Relaxed structures: Pnnm PtGe2(010) on Fm-3m KF(100)

4 cells of PtGe2(010) on 5 of KF(100), with [10-2] along [01-3]; the film is strained by +2.4% and +0.4% in the plane and −1.0% along its normal. The learned potential PET-MAD placed the film on the substrate, for up to three pairs of terminations. DFT then relaxed up to 6 Å on each side of the interface, with the rest of the substrate held and the rest of the film rigid, and the same atoms of each slab alone.

The interface (35 F, 32 Ge, 35 K and 16 Pt atoms), relaxed in r2SCAN+rVV10:
118
Lattice="3.7311 7.4622 0 -7.4622 3.7311 0 0 0 43.2" pbc="T T F"
K 0 0 7.049
K -3.731 3.731 7.049
K 0 3.731 7.049
K -3.731 7.462 7.049
K 0 7.462 7.049
F -1.866 1.864 7.072
F -5.597 5.595 7.072
F -1.866 5.595 7.072
F 1.865 5.595 7.072
F -1.866 9.326 7.072
F 0.004 0.005 9.683
K -1.857 1.873 9.696
F -3.728 3.736 9.683
F 0.004 3.737 9.683
K -5.588 5.604 9.696
K -1.857 5.604 9.696
K 1.875 5.604 9.696
F -3.728 7.468 9.683
F 0.004 7.468 9.683
K -1.857 9.335 9.696
K 0 0 12.339
F -1.866 1.866 12.339
K -3.731 3.731 12.339
K 0 3.731 12.339
F -5.597 5.597 12.339
F -1.866 5.597 12.339
F 1.866 5.597 12.339
K -3.731 7.462 12.339
K 0 7.462 12.339
F -1.866 9.328 12.339
F 0 0 14.978
K -1.866 1.866 14.978
F -3.731 3.731 14.978
F 0 3.731 14.978
K -5.597 5.597 14.978
K -1.866 5.597 14.978
K 1.866 5.597 14.978
F -3.731 7.462 14.978
F 0 7.462 14.978
K -1.866 9.328 14.978
K 0 0 17.616
F -1.866 1.866 17.616
K -3.731 3.731 17.616
K 0 3.731 17.616
F -5.597 5.597 17.616
F -1.866 5.597 17.616
F 1.866 5.597 17.616
K -3.731 7.462 17.616
K 0 7.462 17.616
F -1.866 9.328 17.616
K -1.857 1.852 20.209
F -3.754 3.751 20.171
K -1.861 5.624 20.212
K -1.899 9.292 20.211
F -7.461 3.731 20.309
F 0.047 3.735 20.333
K -5.617 5.583 20.28
K 1.889 5.604 20.308
F -3.803 7.437 20.336
F 0.031 7.434 20.268
F -1.848 1.731 22.704
K -3.663 3.741 22.71
F -1.837 5.606 22.712
F -1.939 9.424 22.676
K -0.103 7.558 22.982
K -0.213 3.652 23.056
K 3.725 7.451 23.314
K -3.465 7.468 23.359
F 1.791 5.361 23.738
F -5.423 5.632 23.667
Ge -4.028 2.722 25.611
Ge 1.464 5.03 25.703
Ge -5.325 5.625 25.763
Ge 0.658 7.72 26.308
Pt 0.117 3.136 26.382
Pt -6.191 3.448 26.449
Pt -0.809 5.71 26.435
Pt -1.743 8.274 26.526
Ge -3.19 6.303 26.97
Ge -0.839 0.933 27.059
Ge -2.204 3.612 27.071
Ge -4.011 9.151 27.116
Ge 1.094 3.166 28.683
Ge -5.404 4.002 28.723
Ge 0.176 5.897 28.748
Ge -0.776 8.785 28.779
Pt -4.117 6.033 29.316
Pt 1.545 7.951 29.292
Pt -3.042 3.31 29.443
Pt 2.501 5.141 29.409
Ge -0.792 2.482 30.168
Ge -1.772 5.331 30.191
Ge -2.697 8.035 30.183
Ge -3.625 10.889 30.173
Ge -4.082 2.948 31.683
Ge 1.515 4.813 31.683
Ge -5.015 5.746 31.683
Ge 0.582 7.612 31.683
Pt 0.16 2.809 32.472
Pt -6.37 3.742 32.472
Pt -0.773 5.607 32.472
Pt -1.706 8.405 32.472
Ge -1.23 0.788 33.182
Ge -2.163 3.586 33.182
Ge -3.096 6.385 33.182
Ge -4.029 9.183 33.182
Ge 1.152 3.133 34.792
Ge -5.378 4.066 34.792
Ge 0.219 5.931 34.792
Ge -0.714 8.729 34.792
Pt -3.07 3.283 35.454
Pt 2.527 5.148 35.454
Pt -4.002 6.081 35.454
Pt 1.594 7.947 35.454
Ge -0.828 2.477 36.194
Ge -1.76 5.275 36.194
Ge -2.693 8.074 36.194
Ge -3.626 10.872 36.194

The strained slab of Pnnm PtGe2(010) alone (32 Ge and 16 Pt atoms), relaxed in r2SCAN+rVV10:
48
Lattice="3.7311 7.4622 0 -7.4622 3.7311 0 0 0 24" pbc="T T F"
Ge -5.039 5.676 6.625
Ge 0.52 7.65 6.627
Ge -3.992 2.972 7.157
Ge 1.286 4.734 7.367
Pt -6.288 3.684 7.594
Pt -1.677 8.491 7.597
Pt 0.266 2.517 7.661
Pt -0.86 5.895 7.66
Ge -1.294 0.712 8.184
Ge -1.894 3.674 8.231
Ge -3.191 6.402 8.185
Ge -3.988 9.197 8.197
Ge -5.404 4.089 9.848
Ge -0.723 8.698 9.848
Ge 1.113 3.059 9.89
Ge 0.142 5.97 9.89
Pt -3.111 3.269 10.477
Pt 2.429 5.116 10.48
Pt -4.02 6.1 10.572
Pt 1.592 7.92 10.572
Ge -0.831 2.483 11.336
Ge -1.759 5.266 11.336
Ge -2.682 8.106 11.313
Ge -3.596 10.85 11.312
Ge -4.089 2.942 12.84
Ge 1.507 4.807 12.84
Ge -5.022 5.74 12.84
Ge 0.575 7.606 12.84
Pt 0.153 2.803 13.629
Pt -6.377 3.736 13.629
Pt -0.78 5.601 13.629
Pt -1.713 8.4 13.629
Ge -1.238 0.782 14.339
Ge -2.171 3.58 14.339
Ge -3.104 6.379 14.339
Ge -4.036 9.177 14.339
Ge 1.144 3.127 15.949
Ge -5.385 4.06 15.949
Ge 0.211 5.925 15.949
Ge -0.721 8.724 15.949
Pt -3.077 3.277 16.611
Pt 2.52 5.143 16.611
Pt -4.01 6.075 16.611
Pt 1.587 7.941 16.611
Ge -0.835 2.471 17.351
Ge -1.768 5.27 17.351
Ge -2.701 8.068 17.351
Ge -3.633 10.866 17.351
